Relaxed structures from a DFT study of interstitial Au in Si (Fd-3m)

They can include metastable forms and reference structures, such as a clean host or a free molecule. Learned potentials proposed many of the starting structures, and made any amorphous part.

A periodic cell (AuSi216, net moment 1 μB), relaxed in HSE06:
217
Lattice="16.3327 0 0 0 0 16.3327 0 -16.3327 0" pbc="T T T"
Si 6.123 -15.652 0.681
Si 0.698 -15.643 0.69
Si 3.406 -12.926 0.681
Si 8.823 -12.907 0.678
Si 14.301 -12.913 0.69
Si 0.685 -10.205 0.681
Si 6.119 -10.202 0.681
Si 11.568 -10.206 0.681
Si 3.408 -7.492 0.681
Si 8.843 -7.489 0.681
Si 14.292 -7.488 0.681
Si 0.704 -4.788 0.678
Si 6.122 -4.768 0.681
Si 11.559 -4.781 0.69
Si 8.83 -2.051 0.69
Si 3.404 -2.043 0.681
Si 11.487 -15.571 0.762
Si 14.373 -2.124 0.763
Si 4.763 -14.29 2.043
Si 15.653 -14.29 2.043
Si 2.042 -11.569 2.042
Si 7.473 -11.557 2.045
Si 12.929 -11.562 2.046
Si 4.764 -8.847 2.043
Si 10.207 -8.846 2.043
Si 15.653 -8.848 2.043
Si 2.054 -6.138 2.045
Si 7.485 -6.126 2.042
Si 12.931 -6.132 2.046
Si 4.764 -3.404 2.043
Si 10.206 -3.404 2.043
Si 2.049 -0.681 2.046
Si 7.478 -0.68 2.046
Si 10.138 -14.222 2.112
Si 15.722 -3.473 2.112
Si 12.93 -0.681 2.094
Si 3.406 -15.652 3.407
Si 8.823 -15.655 3.427
Si 14.301 -15.643 3.42
Si 0.682 -12.929 3.404
Si 6.121 -12.929 3.404
Si 11.572 -12.907 3.426
Si 3.403 -10.208 3.403
Si 8.845 -10.205 3.404
Si 14.291 -10.205 3.407
Si 0.682 -7.489 3.404
Si 6.125 -7.486 3.403
Si 11.568 -7.489 3.407
Si 3.406 -4.766 3.404
Si 8.846 -4.765 3.404
Si 14.288 -4.788 3.427
Si 11.559 -2.051 3.42
Si 0.704 -2.039 3.426
Si 6.122 -2.042 3.407
Si 2.042 -14.291 4.764
Si 7.473 -14.288 4.777
Si 12.929 -14.287 4.771
Si 4.762 -11.568 4.765
Si 10.204 -11.557 4.776
Si 15.652 -11.569 4.764
Si 2.042 -8.849 4.765
Si 7.485 -8.846 4.765
Si 12.93 -8.847 4.767
Si 4.765 -6.126 4.765
Si 10.208 -6.126 4.764
Si 15.656 -6.138 4.777
Si 2.054 -3.407 4.776
Si 7.485 -3.403 4.764
Si 12.931 -3.408 4.771
Si 4.764 -0.681 4.768
Si 10.203 -0.68 4.771
Si 15.657 -0.682 4.771
Si 0.685 -15.652 6.128
Si 6.119 -15.652 6.131
Si 11.568 -15.652 6.127
Si 3.402 -12.93 6.125
Si 8.845 -12.929 6.128
Si 14.291 -12.926 6.128
Si 0.681 -10.208 6.125
Si 6.124 -10.208 6.125
Si 11.569 -10.203 6.13
Si 3.403 -7.486 6.125
Si 8.846 -7.486 6.125
Si 14.291 -7.492 6.131
Si 0.682 -4.766 6.128
Si 6.125 -4.764 6.125
Si 11.569 -4.768 6.128
Si 3.408 -2.042 6.131
Si 8.843 -2.042 6.128
Si 14.292 -2.043 6.127
Si 4.764 -14.29 7.486
Si 10.207 -14.29 7.487
Si 15.653 -14.29 7.485
Si 2.042 -11.568 7.484
Si 7.485 -11.568 7.487
Si 12.93 -11.566 7.486
Si 4.764 -8.847 7.486
Si 10.206 -8.847 7.486
Si 15.654 -8.847 7.486
Si 2.042 -6.126 7.487
Si 7.485 -6.126 7.484
Si 12.93 -6.129 7.486
Si 4.764 -3.405 7.486
Si 10.207 -3.404 7.485
Si 15.653 -3.404 7.487
Si 2.045 -0.681 7.486
Si 7.482 -0.681 7.486
Si 12.93 -0.681 7.486
Si 3.408 -15.652 8.841
Si 8.843 -15.652 8.844
Si 14.292 -15.652 8.845
Si 0.682 -12.929 8.844
Si 6.125 -12.93 8.847
Si 11.568 -12.926 8.844
Si 3.403 -10.208 8.847
Si 8.846 -10.208 8.847
Si 14.291 -10.202 8.841
Si 0.681 -7.486 8.847
Si 6.124 -7.486 8.847
Si 11.569 -7.492 8.841
Si 3.403 -4.765 8.847
Si 8.845 -4.766 8.844
Si 14.291 -4.768 8.844
Si 0.685 -2.042 8.844
Si 6.119 -2.042 8.841
Si 11.568 -2.043 8.845
Si 2.054 -14.288 10.195
Si 7.485 -14.291 10.207
Si 12.931 -14.287 10.201
Si 4.765 -11.568 10.207
Si 10.208 -11.569 10.207
Si 15.656 -11.557 10.195
Si 2.042 -8.846 10.207
Si 7.485 -8.849 10.207
Si 12.93 -8.847 10.204
Si 4.762 -6.126 10.207
Si 10.204 -6.138 10.195
Si 15.652 -6.125 10.207
Si 2.042 -3.403 10.207
Si 7.473 -3.407 10.195
Si 12.929 -3.408 10.201
Si 4.764 -0.681 10.204
Si 10.203 -0.681 10.201
Si 15.657 -0.68 10.201
Si 0.704 -15.655 11.545
Si 14.288 -12.907 11.545
Si 11.572 -4.788 11.545
Si 8.823 -2.039 11.545
Si 6.122 -15.652 11.565
Si 11.559 -15.643 11.552
Si 3.406 -12.929 11.567
Si 8.846 -12.929 11.568
Si 0.682 -10.205 11.567
Si 6.125 -10.208 11.569
Si 11.568 -10.205 11.565
Si 3.403 -7.486 11.569
Si 8.845 -7.489 11.567
Si 14.291 -7.489 11.565
Si 0.682 -4.765 11.568
Si 6.122 -4.766 11.567
Si 14.301 -2.051 11.552
Si 3.406 -2.042 11.565
Si 4.765 -14.29 12.929
Si 10.206 -14.29 12.929
Si 15.722 -14.221 12.86
Si 2.054 -11.557 12.926
Si 7.485 -11.569 12.93
Si 12.931 -11.562 12.925
Si 4.764 -8.847 12.928
Si 10.207 -8.848 12.929
Si 15.653 -8.846 12.929
Si 2.042 -6.125 12.93
Si 7.473 -6.138 12.926
Si 12.929 -6.132 12.925
Si 10.137 -3.474 12.86
Si 4.763 -3.404 12.929
Si 15.654 -3.404 12.929
Si 2.049 -0.68 12.925
Si 7.478 -0.682 12.925
Si 12.93 -0.681 12.877
Si 14.373 -15.571 14.21
Si 11.487 -2.124 14.209
Si 3.404 -15.652 14.29
Si 8.83 -15.643 14.282
Si 0.704 -12.907 14.294
Si 6.122 -12.926 14.291
Si 11.559 -12.913 14.282
Si 3.408 -10.203 14.291
Si 8.843 -10.205 14.291
Si 14.292 -10.206 14.29
Si 0.685 -7.489 14.291
Si 6.119 -7.492 14.291
Si 11.568 -7.488 14.29
Si 3.406 -4.768 14.291
Si 8.823 -4.788 14.294
Si 14.301 -4.781 14.282
Si 0.697 -2.051 14.282
Si 6.123 -2.043 14.29
Si 2.049 -14.287 15.652
Si 7.478 -14.287 15.653
Si 12.93 -14.239 15.652
Si 4.764 -11.566 15.652
Si 10.203 -11.562 15.653
Si 15.657 -11.562 15.651
Si 2.045 -8.847 15.652
Si 7.482 -8.847 15.652
Si 12.93 -8.847 15.652
Si 4.764 -6.129 15.652
Si 10.203 -6.132 15.652
Si 15.657 -6.132 15.653
Si 12.93 -3.456 15.652
Si 2.049 -3.408 15.653
Si 7.478 -3.408 15.652
Si 4.764 -0.681 15.652
Si 10.155 -0.681 15.652
Au 12.93 -0.682 15.652
Si 15.705 -0.681 15.652

A periodic cell (AuSi216, charge +1), relaxed in HSE06:
217
Lattice="16.3327 0 0 0 0 16.3327 0 -16.3327 0" pbc="T T T"
Si 11.594 -15.677 0.655
Si 6.121 -15.648 0.685
Si 3.414 -12.915 0.687
Si 8.854 -12.937 0.679
Si 14.292 -12.905 0.689
Si 0.683 -10.206 0.681
Si 6.132 -10.215 0.683
Si 11.565 -10.204 0.685
Si 3.416 -7.499 0.68
Si 8.832 -7.498 0.687
Si 14.288 -7.493 0.684
Si 0.715 -4.799 0.663
Si 6.122 -4.767 0.681
Si 3.41 -2.038 0.684
Si 8.822 -2.043 0.689
Si 0.733 -15.569 0.764
Si 11.485 -4.817 0.764
Si 14.353 -2.104 0.851
Si 4.765 -14.287 2.046
Si 10.225 -14.308 2.025
Si 2.043 -11.563 2.045
Si 7.493 -11.576 2.042
Si 12.926 -11.558 2.05
Si 4.772 -8.855 2.044
Si 10.204 -8.848 2.046
Si 15.653 -8.849 2.044
Si 2.061 -6.144 2.046
Si 7.48 -6.126 2.045
Si 4.766 -3.403 2.044
Si 7.475 -0.677 2.05
Si 15.634 -14.256 2.076
Si 12.93 -6.145 2.063
Si 15.736 -3.486 2.094
Si 10.173 -3.385 2.076
Si 2.062 -0.68 2.063
Si 12.933 -0.684 2.084
Si 8.854 -15.654 3.396
Si 3.414 -15.646 3.418
Si 14.292 -15.643 3.427
Si 0.685 -12.911 3.422
Si 6.129 -12.929 3.403
Si 11.571 -12.937 3.396
Si 3.406 -10.207 3.406
Si 8.846 -10.212 3.403
Si 14.292 -10.204 3.409
Si 0.684 -7.491 3.403
Si 6.124 -7.489 3.406
Si 11.563 -7.498 3.418
Si 3.408 -4.767 3.403
Si 8.828 -4.768 3.422
Si 14.292 -4.785 3.423
Si 0.702 -2.042 3.423
Si 6.121 -2.042 3.409
Si 11.56 -2.043 3.427
Si 2.043 -14.288 4.769
Si 7.493 -14.291 4.756
Si 12.926 -14.283 4.775
Si 4.767 -11.569 4.764
Si 10.208 -11.576 4.756
Si 15.652 -11.556 4.776
Si 12.93 -8.852 4.771
Si 2.045 -8.848 4.767
Si 7.486 -8.85 4.764
Si 4.764 -6.128 4.767
Si 10.204 -6.126 4.769
Si 15.658 -6.14 4.775
Si 2.057 -3.409 4.775
Si 7.473 -3.403 4.777
Si 12.934 -3.406 4.771
Si 4.768 -0.68 4.771
Si 10.2 -0.677 4.775
Si 15.656 -0.684 4.771
Si 0.683 -15.652 6.127
Si 6.132 -15.649 6.118
Si 11.565 -15.648 6.129
Si 3.406 -12.927 6.125
Si 8.846 -12.929 6.121
Si 14.292 -12.924 6.129
Si 0.683 -10.2 6.133
Si 6.125 -10.208 6.125
Si 11.566 -10.215 6.118
Si 3.403 -7.486 6.128
Si 8.844 -7.489 6.125
Si 14.291 -7.493 6.129
Si 0.685 -4.768 6.126
Si 6.116 -4.766 6.133
Si 11.569 -4.766 6.127
Si 3.41 -2.042 6.129
Si 8.841 -2.042 6.129
Si 14.293 -2.043 6.128
Si 4.772 -14.289 7.477
Si 10.204 -14.287 7.485
Si 15.653 -14.288 7.483
Si 2.045 -11.566 7.485
Si 7.486 -11.569 7.483
Si 12.93 -11.562 7.481
Si 10.205 -8.855 7.477
Si 4.764 -8.847 7.486
Si 15.655 -8.84 7.493
Si 2.043 -6.126 7.49
Si 7.483 -6.128 7.485
Si 12.93 -6.131 7.482
Si 4.757 -3.405 7.493
Si 10.205 -3.403 7.483
Si 15.656 -3.407 7.482
Si 2.048 -0.68 7.482
Si 7.479 -0.68 7.481
Si 12.928 -0.679 7.482
Si 3.416 -15.652 8.834
Si 8.832 -15.646 8.835
Si 14.288 -15.649 8.84
Si 0.684 -12.929 8.841
Si 6.124 -12.927 8.844
Si 11.563 -12.915 8.835
Si 3.403 -10.205 8.847
Si 8.844 -10.207 8.844
Si 14.292 -10.203 8.84
Si 6.122 -7.486 8.847
Si 11.569 -7.499 8.834
Si 8.846 -4.767 8.841
Si 14.295 -4.772 8.836
Si 0.689 -2.045 8.836
Si 6.12 -2.042 8.84
Si 11.566 -2.038 8.84
Si 0.681 -7.479 8.854
Si 3.395 -4.764 8.854
Si 2.061 -14.287 10.189
Si 7.48 -14.288 10.207
Si 12.929 -14.27 10.187
Si 4.764 -11.566 10.205
Si 10.204 -11.563 10.207
Si 15.658 -11.557 10.193
Si 12.93 -8.851 10.202
Si 2.042 -8.843 10.207
Si 7.483 -8.848 10.205
Si 4.76 -6.126 10.207
Si 10.204 -6.144 10.189
Si 15.65 -6.118 10.215
Si 2.035 -3.401 10.215
Si 7.474 -3.409 10.193
Si 12.929 -3.412 10.183
Si 4.768 -0.68 10.202
Si 10.186 -0.68 10.187
Si 15.661 -0.68 10.183
Si 0.716 -15.67 11.534
Si 11.485 -15.569 11.516
Si 14.292 -12.909 11.547
Si 11.587 -4.799 11.534
Si 8.826 -2.042 11.547
Si 14.288 -2.038 11.527
Si 6.122 -15.652 11.566
Si 3.408 -12.929 11.565
Si 8.828 -12.911 11.565
Si 0.685 -10.207 11.565
Si 6.116 -10.2 11.566
Si 11.569 -10.206 11.566
Si 3.395 -7.479 11.569
Si 8.846 -7.491 11.565
Si 14.295 -7.497 11.561
Si 6.124 -4.768 11.565
Si 0.664 -4.747 11.586
Si 3.414 -2.045 11.561
Si 15.736 -14.238 12.846
Si 10.155 -3.486 12.846
Si 12.868 -0.619 12.759
Si 4.766 -14.288 12.93
Si 10.173 -14.256 12.948
Si 2.057 -11.557 12.924
Si 7.473 -11.556 12.93
Si 12.934 -11.562 12.927
Si 15.656 -8.851 12.926
Si 4.757 -8.84 12.927
Si 10.205 -8.849 12.93
Si 2.035 -6.118 12.932
Si 7.474 -6.14 12.924
Si 12.929 -6.149 12.921
Si 4.768 -3.407 12.926
Si 2.066 -0.68 12.921
Si 7.479 -0.684 12.926
Si 15.627 -3.377 12.955
Si 14.353 -15.481 14.229
Si 11.398 -2.104 14.229
Si 3.41 -15.649 14.295
Si 8.822 -15.643 14.29
Si 0.702 -12.909 14.29
Si 6.121 -12.924 14.291
Si 11.56 -12.905 14.29
Si 3.41 -10.203 14.291
Si 8.841 -10.204 14.291
Si 14.293 -10.204 14.289
Si 0.689 -7.497 14.287
Si 6.12 -7.493 14.291
Si 11.566 -7.493 14.295
Si 3.414 -4.772 14.287
Si 8.826 -4.785 14.29
Si 14.288 -4.805 14.294
Si 0.723 -2.039 14.294
Si 6.121 -2.043 14.289
Au 13.61 -1.361 14.972
Si 12.933 -14.249 15.649
Si 15.656 -11.562 15.649
Si 7.479 -3.406 15.649
Si 10.166 -0.684 15.649
Si 2.062 -14.27 15.653
Si 7.475 -14.283 15.656
Si 4.768 -11.562 15.652
Si 10.2 -11.558 15.656
Si 2.048 -8.851 15.653
Si 7.479 -8.852 15.652
Si 12.928 -8.851 15.654
Si 4.768 -6.131 15.653
Si 10.186 -6.145 15.653
Si 15.661 -6.149 15.653
Si 12.868 -3.574 15.714
Si 2.066 -3.412 15.653
Si 4.767 -0.679 15.654
Si 15.823 -0.619 15.714

A periodic cell (AuSi216, charge -1), relaxed in HSE06:
217
Lattice="16.3327 0 0 0 0 16.3327 0 -16.3327 0" pbc="T T T"
Si 11.564 -15.655 0.684
Si 0.672 -15.644 0.673
Si 3.342 -12.869 0.702
Si 8.841 -12.93 0.679
Si 14.287 -12.929 0.68
Si 0.653 -10.18 0.678
Si 6.117 -10.199 0.673
Si 11.571 -10.207 0.679
Si 3.402 -7.482 0.68
Si 8.848 -7.486 0.681
Si 14.296 -7.49 0.68
Si 0.679 -4.765 0.679
Si 6.128 -4.758 0.684
Si 11.608 -4.803 0.686
Si 8.92 -2.115 0.721
Si 3.403 -2.036 0.679
Si 14.291 -2.042 0.681
Au 6.369 -15.893 0.919
Si 10.193 -14.308 2.049
Si 15.649 -14.288 2.043
Si 7.478 -11.567 2.033
Si 12.925 -11.572 2.044
Si 4.76 -8.844 2.043
Si 10.208 -8.85 2.042
Si 15.642 -8.837 2.044
Si 2.045 -6.12 2.044
Si 7.489 -6.124 2.045
Si 12.952 -6.147 2.048
Si 4.781 -3.387 2.049
Si 15.655 -3.402 2.042
Si 2.04 -0.672 2.033
Si 12.929 -0.684 2.045
Si 4.719 -14.246 2.06
Si 1.987 -11.514 2.06
Si 10.269 -3.464 2.05
Si 7.69 -0.885 2.246
Si 3.403 -15.65 3.397
Si 14.291 -15.653 3.403
Si 0.675 -12.929 3.409
Si 6.123 -12.93 3.397
Si 11.562 -12.941 3.398
Si 3.401 -10.202 3.409
Si 8.844 -10.213 3.399
Si 14.291 -10.212 3.403
Si 0.685 -7.486 3.403
Si 6.126 -7.486 3.403
Si 11.574 -7.495 3.406
Si 3.413 -4.756 3.398
Si 8.858 -4.777 3.414
Si 14.301 -4.769 3.406
Si 11.583 -2.053 3.414
Si 0.686 -2.038 3.399
Si 8.92 -15.692 3.476
Si 6.165 -2.114 3.475
Si 7.493 -14.308 4.749
Si 4.781 -0.688 4.749
Si 2.043 -14.297 4.763
Si 12.93 -14.294 4.766
Si 4.77 -11.57 4.763
Si 10.205 -11.576 4.761
Si 15.649 -11.572 4.768
Si 12.932 -8.855 4.767
Si 2.045 -8.843 4.768
Si 7.486 -8.85 4.763
Si 4.767 -6.124 4.766
Si 10.215 -6.138 4.771
Si 15.66 -6.127 4.767
Si 7.495 -3.463 4.824
Si 2.049 -3.4 4.761
Si 12.943 -3.409 4.77
Si 10.269 -0.689 4.825
Si 15.655 -0.681 4.763
Si 0.679 -15.651 6.126
Si 6.128 -15.655 6.119
Si 3.404 -12.932 6.12
Si 8.842 -12.941 6.117
Si 14.288 -12.931 6.124
Si 0.681 -10.208 6.122
Si 6.124 -10.207 6.126
Si 11.568 -10.215 6.124
Si 3.404 -7.483 6.124
Si 8.85 -7.495 6.13
Si 14.293 -7.488 6.125
Si 0.688 -4.763 6.124
Si 11.573 -4.767 6.129
Si 8.858 -2.053 6.138
Si 3.413 -2.037 6.117
Si 14.301 -2.045 6.13
Si 11.608 -15.657 6.164
Si 6.13 -4.803 6.164
Si 4.766 -14.294 7.481
Si 10.211 -14.294 7.485
Si 15.648 -14.293 7.484
Si 2.042 -11.569 7.48
Si 7.488 -11.572 7.481
Si 12.93 -11.572 7.486
Si 10.211 -8.855 7.488
Si 4.765 -8.843 7.484
Si 15.654 -8.848 7.486
Si 2.045 -6.124 7.485
Si 7.493 -6.147 7.508
Si 12.933 -6.128 7.489
Si 4.767 -3.405 7.485
Si 10.215 -3.409 7.499
Si 15.66 -3.406 7.488
Si 2.045 -0.683 7.481
Si 7.489 -0.684 7.485
Si 12.952 -0.687 7.508
Si 3.401 -15.652 8.843
Si 8.848 -15.653 8.847
Si 0.676 -12.928 8.839
Si 6.125 -12.929 8.843
Si 11.569 -12.931 8.844
Si 3.4 -10.203 8.839
Si 8.847 -10.212 8.847
Si 14.29 -10.208 8.845
Si 0.681 -7.484 8.845
Si 11.569 -7.488 8.849
Si 3.404 -4.763 8.844
Si 14.293 -4.764 8.849
Si 0.685 -2.042 8.847
Si 6.126 -2.042 8.847
Si 14.296 -15.651 8.851
Si 6.124 -7.49 8.851
Si 8.85 -4.769 8.857
Si 11.574 -2.045 8.856
Si 2.032 -14.29 10.197
Si 7.487 -14.288 10.205
Si 12.928 -14.293 10.204
Si 4.763 -11.56 10.197
Si 10.212 -11.572 10.205
Si 15.65 -11.568 10.206
Si 2.041 -8.845 10.206
Si 7.489 -8.837 10.198
Si 12.93 -8.848 10.209
Si 4.765 -6.123 10.204
Si 10.211 -6.127 10.216
Si 15.654 -6.125 10.209
Si 2.045 -3.407 10.205
Si 7.486 -3.402 10.211
Si 12.932 -3.406 10.216
Si 4.76 -0.682 10.205
Si 10.208 -0.681 10.211
Si 15.642 -0.683 10.198
Si 0.653 -15.649 11.541
Si 3.394 -12.921 11.546
Si 6.122 -10.18 11.541
Si 11.571 -15.651 11.568
Si 6.117 -15.645 11.56
Si 8.853 -12.929 11.564
Si 14.283 -12.928 11.564
Si 0.678 -10.206 11.567
Si 11.566 -10.208 11.569
Si 3.4 -7.478 11.564
Si 8.847 -7.486 11.573
Si 14.29 -7.484 11.569
Si 0.681 -4.761 11.569
Si 6.124 -4.765 11.568
Si 11.568 -4.763 11.576
Si 3.401 -2.048 11.563
Si 8.844 -2.038 11.574
Si 14.291 -2.042 11.573
Si 4.749 -14.277 12.907
Si 10.208 -14.298 12.931
Si 15.641 -14.29 12.921
Si 2.038 -11.566 12.927
Si 12.925 -11.569 12.93
Si 7.504 -11.515 12.876
Si 4.763 -8.836 12.921
Si 10.212 -8.844 12.933
Si 15.65 -8.845 12.93
Si 2.042 -6.119 12.93
Si 7.488 -6.12 12.933
Si 12.93 -6.124 12.934
Si 4.77 -3.402 12.931
Si 10.205 -3.4 12.937
Si 15.649 -3.407 12.933
Si 1.987 -0.698 12.875
Si 7.478 -0.672 12.928
Si 12.925 -0.683 12.933
Si 3.342 -15.673 14.23
Si 6.145 -12.869 14.231
Si 8.841 -15.651 14.291
Si 14.287 -15.652 14.29
Si 0.658 -12.921 14.282
Si 11.564 -12.932 14.293
Si 3.394 -10.185 14.282
Si 8.853 -10.203 14.29
Si 14.283 -10.203 14.289
Si 0.676 -7.478 14.289
Si 6.125 -7.482 14.29
Si 11.569 -7.483 14.292
Si 3.404 -4.759 14.293
Si 8.842 -4.756 14.302
Si 14.288 -4.763 14.292
Si 0.675 -2.048 14.29
Si 6.123 -2.036 14.291
Si 11.562 -2.037 14.302
Si 2.019 -14.277 15.638
Si 7.506 -14.246 15.607
Si 4.749 -11.546 15.638
Si 7.487 -8.844 15.649
Si 4.718 -0.699 15.607
Si 15.649 -0.681 15.649
Si 12.926 -14.294 15.655
Si 10.208 -11.57 15.659
Si 15.641 -11.56 15.652
Si 2.032 -8.836 15.652
Si 12.928 -8.843 15.654
Si 4.766 -6.12 15.655
Si 10.211 -6.124 15.655
Si 15.648 -6.123 15.654
Si 2.043 -3.402 15.659
Si 7.493 -3.387 15.669
Si 12.93 -3.405 15.655
Si 10.193 -0.688 15.669
Si 5.031 -14.559 15.92

A periodic cell (AuSi216, net moment 1 μB), relaxed in HSE06:
217
Lattice="16.3327 0 0 0 0 16.3327 0 -16.3327 0" pbc="T T T"
Si 6.123 -15.648 0.684
Si 11.565 -15.648 0.685
Si 3.412 -12.914 0.687
Si 8.843 -12.927 0.683
Si 14.289 -12.92 0.688
Si 0.679 -10.204 0.684
Si 6.122 -10.205 0.685
Si 11.565 -10.206 0.684
Si 3.4 -7.483 0.683
Si 8.831 -7.496 0.687
Si 14.287 -7.49 0.688
Si 0.679 -4.762 0.685
Si 6.121 -4.762 0.684
Si 3.407 -2.038 0.688
Si 8.837 -2.039 0.688
Si 14.288 -2.039 0.736
Si 0.748 -15.579 0.754
Si 11.496 -4.831 0.754
Si 4.764 -14.287 2.046
Si 10.204 -14.287 2.045
Si 2.04 -11.563 2.046
Si 7.483 -11.566 2.045
Si 12.927 -11.563 2.048
Si 4.761 -8.844 2.045
Si 10.203 -8.847 2.046
Si 15.65 -8.847 2.048
Si 2.04 -6.123 2.046
Si 7.48 -6.124 2.046
Si 4.764 -3.4 2.048
Si 7.48 -0.677 2.048
Si 15.646 -14.264 2.068
Si 12.93 -6.146 2.068
Si 10.181 -3.397 2.068
Si 15.659 -3.409 2.061
Si 2.062 -0.68 2.068
Si 12.918 -0.668 2.061
Si 3.412 -15.645 3.418
Si 8.843 -15.649 3.406
Si 14.289 -15.645 3.413
Si 0.681 -12.914 3.418
Si 6.123 -12.926 3.406
Si 11.566 -12.927 3.406
Si 3.401 -10.204 3.406
Si 8.843 -10.207 3.406
Si 14.288 -10.205 3.409
Si 0.678 -7.484 3.406
Si 6.12 -7.484 3.406
Si 11.562 -7.496 3.418
Si 3.4 -4.761 3.406
Si 8.831 -4.765 3.418
Si 14.287 -4.766 3.413
Si 0.682 -2.038 3.413
Si 6.122 -2.039 3.409
Si 11.561 -2.039 3.413
Si 2.04 -14.287 4.77
Si 7.483 -14.288 4.766
Si 12.927 -14.284 4.769
Si 4.761 -11.566 4.767
Si 10.204 -11.566 4.766
Si 15.649 -11.56 4.772
Si 2.039 -8.844 4.766
Si 7.483 -8.844 4.767
Si 12.927 -8.85 4.772
Si 4.761 -6.122 4.766
Si 10.203 -6.124 4.77
Si 15.65 -6.126 4.77
Si 2.043 -3.4 4.769
Si 7.477 -3.4 4.772
Si 12.926 -3.401 4.768
Si 4.766 -0.677 4.772
Si 10.201 -0.677 4.769
Si 15.65 -0.677 4.768
Si 0.679 -15.648 6.128
Si 6.122 -15.647 6.128
Si 11.565 -15.648 6.127
Si 3.401 -12.926 6.129
Si 8.843 -12.926 6.126
Si 14.288 -12.923 6.128
Si 0.679 -10.205 6.128
Si 6.122 -10.205 6.128
Si 11.564 -10.205 6.128
Si 3.401 -7.484 6.126
Si 8.843 -7.484 6.129
Si 14.288 -7.487 6.128
Si 0.679 -4.762 6.127
Si 6.122 -4.763 6.128
Si 11.565 -4.762 6.128
Si 3.403 -2.039 6.128
Si 8.84 -2.039 6.128
Si 14.288 -2.039 6.127
Si 4.761 -14.288 7.489
Si 10.203 -14.287 7.485
Si 15.65 -14.284 7.486
Si 2.039 -11.566 7.489
Si 7.483 -11.566 7.488
Si 12.927 -11.56 7.483
Si 4.761 -8.844 7.488
Si 10.204 -8.844 7.489
Si 15.649 -8.85 7.483
Si 2.04 -6.124 7.486
Si 7.483 -6.122 7.489
Si 12.927 -6.126 7.486
Si 4.766 -3.4 7.483
Si 10.201 -3.4 7.486
Si 15.65 -3.401 7.487
Si 2.043 -0.677 7.486
Si 7.477 -0.677 7.483
Si 12.926 -0.677 7.487
Si 3.4 -15.649 8.849
Si 8.831 -15.645 8.837
Si 14.287 -15.645 8.842
Si 0.678 -12.927 8.849
Si 6.12 -12.926 8.849
Si 11.562 -12.914 8.837
Si 3.401 -10.207 8.849
Si 8.843 -10.204 8.849
Si 14.288 -10.205 8.846
Si 0.681 -7.496 8.837
Si 6.123 -7.484 8.849
Si 11.566 -7.483 8.849
Si 3.412 -4.765 8.837
Si 8.843 -4.761 8.849
Si 14.289 -4.766 8.842
Si 0.682 -2.039 8.842
Si 6.122 -2.039 8.846
Si 11.561 -2.038 8.842
Si 2.04 -14.287 10.21
Si 7.48 -14.287 10.209
Si 12.93 -14.264 10.187
Si 4.761 -11.566 10.21
Si 10.203 -11.563 10.209
Si 15.65 -11.563 10.207
Si 2.04 -8.847 10.209
Si 7.483 -8.844 10.21
Si 12.927 -8.847 10.207
Si 4.764 -6.124 10.209
Si 10.204 -6.123 10.21
Si 15.646 -6.146 10.187
Si 2.062 -3.397 10.187
Si 7.48 -3.4 10.207
Si 12.917 -3.409 10.194
Si 4.764 -0.677 10.207
Si 10.181 -0.68 10.187
Si 15.659 -0.668 10.194
Si 11.496 -15.579 11.502
Si 0.748 -4.831 11.502
Si 14.288 -2.039 11.519
Si 0.679 -15.648 11.57
Si 6.121 -15.648 11.571
Si 3.4 -12.927 11.572
Si 8.831 -12.914 11.568
Si 14.287 -12.92 11.567
Si 0.679 -10.206 11.571
Si 6.122 -10.205 11.57
Si 11.565 -10.204 11.571
Si 3.412 -7.496 11.568
Si 8.843 -7.484 11.572
Si 14.289 -7.49 11.567
Si 6.123 -4.762 11.571
Si 11.565 -4.762 11.57
Si 3.407 -2.039 11.567
Si 8.837 -2.038 11.567
Si 4.764 -14.284 12.932
Si 10.181 -14.264 12.936
Si 15.659 -14.271 12.923
Si 2.043 -11.563 12.932
Si 7.477 -11.56 12.932
Si 12.926 -11.564 12.932
Si 4.766 -8.85 12.932
Si 10.201 -8.847 12.933
Si 15.65 -8.846 12.932
Si 2.062 -6.146 12.936
Si 7.48 -6.126 12.932
Si 12.918 -6.139 12.923
Si 15.731 -3.481 12.851
Si 4.763 -3.401 12.932
Si 10.188 -3.409 12.923
Si 2.056 -0.668 12.923
Si 7.481 -0.677 12.932
Si 12.845 -0.596 12.851
Si 3.407 -15.645 14.295
Si 8.837 -15.645 14.293
Si 14.288 -15.596 14.294
Si 0.682 -12.92 14.295
Si 6.122 -12.923 14.294
Si 11.561 -12.92 14.293
Si 3.403 -10.205 14.294
Si 8.84 -10.205 14.294
Si 14.288 -10.205 14.294
Si 0.682 -7.49 14.293
Si 6.122 -7.487 14.294
Si 11.561 -7.49 14.295
Si 3.407 -4.766 14.293
Si 8.837 -4.766 14.295
Si 14.288 -4.814 14.294
Si 0.73 -2.039 14.294
Si 6.122 -2.039 14.294
Si 11.513 -2.039 14.294
Au 14.287 -2.038 14.294
Si 2.062 -14.264 15.652
Si 7.48 -14.284 15.655
Si 12.918 -14.271 15.664
Si 4.766 -11.56 15.655
Si 10.201 -11.563 15.655
Si 15.65 -11.564 15.656
Si 2.043 -8.847 15.655
Si 7.477 -8.85 15.655
Si 12.926 -8.846 15.656
Si 4.764 -6.126 15.655
Si 10.181 -6.146 15.652
Si 15.659 -6.139 15.665
Si 12.845 -3.482 15.737
Si 2.056 -3.409 15.665
Si 7.481 -3.401 15.656
Si 4.762 -0.677 15.656
Si 10.188 -0.668 15.664
Si 15.731 -0.596 15.737
